Relaxed surfaces of Ti11B16Hg2Pb2 (P-6m2)

Miller indices refer to the conventional cell with roughly a = 3.1 Å, c = 42.8 Å. A slab's termination, or an adsorbate's site, needn't be the most stable one. Unless it was free, the lattice is the bulk crystal's, which may come from another functional.

A (0001) slab (16 B, 2 Hg, 2 Pb and 11 Ti atoms), relaxed in r2SCAN with the first 23 atoms held:
31
Lattice="3.0597 0 0 -1.5299 2.6498 0 0 0 54.6469" pbc="T T F"
Ti 0 0 13.055
B 1.53 0.883 14.672
B 0 1.767 14.67
Ti 0 0 16.287
B 1.53 0.883 17.906
B 0 1.767 17.889
Ti 0 0 19.423
Hg 0 1.767 21.804
Ti 0 0 24.188
B 1.53 0.883 25.7
B 0 1.767 25.712
Ti 0 0 27.323
B 1.53 0.883 28.947
B 0 1.767 28.935
Ti 0 0 30.459
Hg 0 1.767 32.842
Ti 0 0 35.224
B 1.53 0.883 36.741
B 0 1.767 36.758
Ti 0 0 38.36
B 1.53 0.883 39.975
B 0 1.767 39.977
Ti 0 0 41.592
Pb 0 1.767 7.323
Ti 0 0 9.922
B 1.53 0.883 11.44
B 0 1.767 11.448
B 1.53 0.883 43.207
B 0 1.767 43.199
Ti 0 0 44.725
Pb 0 1.767 47.324
